Relaxed structures: MgI2 on ZrSe3

In the stack, the two sheets are strained by up to about 3% to share a cell.

The stack (I22Mg11Se48Zr16), relaxed in r2SCAN+rVV10:
97
Lattice="10.9514 0 0 0.3943 15.0151 0 0 0 27.3863" pbc="T T F"
Se 1.98 2.79 7.006
Se 5.109 2.84 7.027
Se 7.457 2.79 7.006
Se 10.585 2.84 7.027
Se 2.079 6.544 7.006
Se 7.555 6.544 7.006
Se 5.208 6.594 7.027
Se 10.683 6.594 7.027
Se 2.178 10.298 7.006
Se 5.306 10.348 7.026
Se 7.654 10.298 7.006
Se 10.782 10.348 7.027
Se 2.276 14.052 7.006
Se 5.405 14.102 7.027
Se 7.752 14.052 7.006
Se 10.88 14.102 7.027
Zr 0.768 0.938 8.651
Zr 6.244 0.938 8.651
Zr 0.867 4.691 8.65
Zr 6.342 4.692 8.651
Zr 0.965 8.445 8.651
Zr 6.441 8.446 8.651
Zr 1.063 12.2 8.651
Zr 6.54 12.199 8.651
Se 3.504 0.939 9.605
Se 8.983 0.94 9.61
Se 3.605 4.694 9.606
Se 9.083 4.694 9.607
Se 3.706 8.446 9.607
Se 9.182 8.45 9.607
Se 3.803 12.199 9.606
Se 9.278 12.203 9.61
Se 0.819 2.814 10.64
Se 6.296 2.814 10.637
Se 0.92 6.567 10.639
Se 6.396 6.569 10.638
Se 1.018 10.321 10.638
Se 6.494 10.322 10.639
Se 1.115 14.076 10.639
Se 6.592 14.075 10.639
Zr 3.551 2.813 11.593
Zr 9.036 2.817 11.598
Zr 3.66 6.566 11.596
Zr 9.141 6.571 11.594
Zr 3.759 10.318 11.595
Zr 9.237 10.326 11.598
Zr 3.848 14.073 11.592
Zr 9.329 14.079 11.601
Se 4.699 0.911 13.185
Se 10.168 0.915 13.228
Se 4.794 4.659 13.208
Se 7.914 4.731 13.221
Se 10.261 4.663 13.237
Se 4.883 8.421 13.241
Se 10.362 8.424 13.236
Se 2.534 8.461 13.225
Se 8.014 8.477 13.221
Se 2.635 12.208 13.23
Se 4.984 12.181 13.22
Se 10.466 12.184 13.226
Se 2.352 0.956 13.26
Se 7.821 0.968 13.252
Se 2.446 4.716 13.252
Se 8.119 12.223 13.253
I 4.983 1.088 17.041
I 1.033 2.454 17.02
I 8.04 3.802 17.039
I 4.089 5.183 17.045
I 11.092 6.538 17.013
I 7.146 7.893 17.035
I 3.203 9.285 17.03
I 10.198 10.628 17.017
I 6.267 12.002 17.026
I 2.31 13.38 17.021
I 9.322 14.719 17.019
Mg 0.31 0.176 18.702
Mg 7.338 1.523 18.696
Mg 3.372 2.906 18.73
Mg 10.371 4.257 18.718
Mg 6.425 5.633 18.731
Mg 2.462 7.002 18.689
Mg 9.489 8.351 18.711
Mg 5.543 9.728 18.689
Mg 1.577 11.098 18.687
Mg 8.591 12.461 18.715
Mg 4.657 13.822 18.687
I 2.646 0.623 20.38
I 9.654 1.982 20.388
I 5.711 3.35 20.389
I 1.756 4.722 20.385
I 8.767 6.082 20.389
I 4.811 7.454 20.381
I 0.87 8.814 20.381
I 7.876 10.177 20.378
I 3.926 11.547 20.371
I 10.933 12.909 20.38
I 6.986 14.275 20.384
